Relaxed structures: Zn0.5Cd0.5Se/CdSe on InP(001)

Each layer is strained to the substrate's lattice, and an alloy is one quasirandom cell.

A superlattice of the two layers (Cd36Se48Zn12), relaxed in r2SCAN:
96
Lattice="8.3226 0 0 0 8.3226 0 0 0 36.9357" pbc="T T T"
Zn 0.027 0.025 0.757
Cd 4.128 0.02 0.774
Cd 0.031 4.144 0.753
Cd 4.129 4.141 0.775
Se 6.362 0.106 2.185
Se 6.247 4.065 2.325
Se 1.956 8.319 2.282
Se 2.074 4.17 2.419
Zn 2.043 2.046 3.682
Zn 6.285 2.045 3.685
Zn 2.044 6.281 3.705
Cd 6.293 6.291 3.725
Se 4.16 1.958 4.962
Se 0.007 2.078 5.089
Se 4.044 6.353 5.104
Se 0.132 6.241 5.23
Zn 0.038 0.039 6.491
Zn 4.123 0.039 6.486
Zn 0.038 4.117 6.5
Cd 4.116 4.109 6.499
Se 6.243 0.006 7.756
Se 2.079 0.124 7.886
Se 6.358 4.162 7.891
Se 1.955 4.047 8.023
Zn 2.045 2.039 9.423
Cd 6.299 2.034 9.44
Cd 2.035 6.295 9.418
Cd 6.298 6.296 9.43
Se 4.049 2.072 10.815
Se 0.133 1.94 10.965
Se 4.163 6.243 10.956
Se 0.008 6.366 11.106
Zn 0.045 0.038 12.528
Cd 4.109 0.045 12.499
Cd 0.047 4.108 12.47
Cd 4.102 4.108 12.479
Se 6.34 0.134 13.911
Se 6.238 4.033 14.002
Se 1.978 0.004 14.06
Se 2.073 4.159 14.15
Zn 2.062 2.058 15.446
Zn 6.262 2.057 15.43
Zn 2.054 6.265 15.441
Cd 6.257 6.271 15.387
Se 4.167 2.056 16.753
Se 8.316 2.072 16.799
Se 4.058 6.26 16.843
Se 0.092 6.247 16.891
Cd 4.143 0.027 18.444
Cd 0.011 4.129 18.449
Cd 4.142 4.133 18.396
Cd 0.012 0.029 18.463
Se 6.233 0.004 20.042
Se 6.223 4.155 20.019
Se 2.084 0.017 20.077
Se 2.092 4.141 20.055
Cd 6.236 6.234 21.641
Cd 2.083 2.086 21.691
Cd 6.235 2.086 21.653
Cd 2.083 6.234 21.651
Se 4.171 2.082 23.283
Se 8.309 2.083 23.275
Se 4.163 6.24 23.264
Se 8.317 6.239 23.257
Cd 4.162 4.167 24.884
Cd 8.319 4.166 24.881
Cd 4.162 8.317 24.882
Cd 8.319 8.317 24.878
Se 2.079 0 26.491
Se 6.241 0 26.495
Se 2.079 4.162 26.49
Se 6.241 4.162 26.493
Cd 2.084 2.083 28.105
Cd 6.237 2.083 28.105
Cd 2.085 6.241 28.103
Cd 6.237 6.241 28.103
Se 4.162 2.094 29.727
Se 8.322 2.086 29.711
Se 4.162 6.231 29.721
Se 8.321 6.237 29.704
Cd 8.319 4.165 31.324
Cd 4.166 8.321 31.319
Cd 8.319 8.32 31.307
Cd 4.167 4.166 31.361
Se 2.075 8.307 32.911
Se 6.249 8.314 32.928
Se 2.063 4.18 32.952
Se 6.263 4.17 32.969
Cd 2.053 2.064 34.51
Cd 6.282 2.062 34.55
Cd 2.048 6.263 34.57
Cd 6.278 6.262 34.577
Se 4.149 2.084 36.086
Se 4.16 6.239 36.135
Se 0.027 1.969 36.193
Se 0.006 6.357 36.244
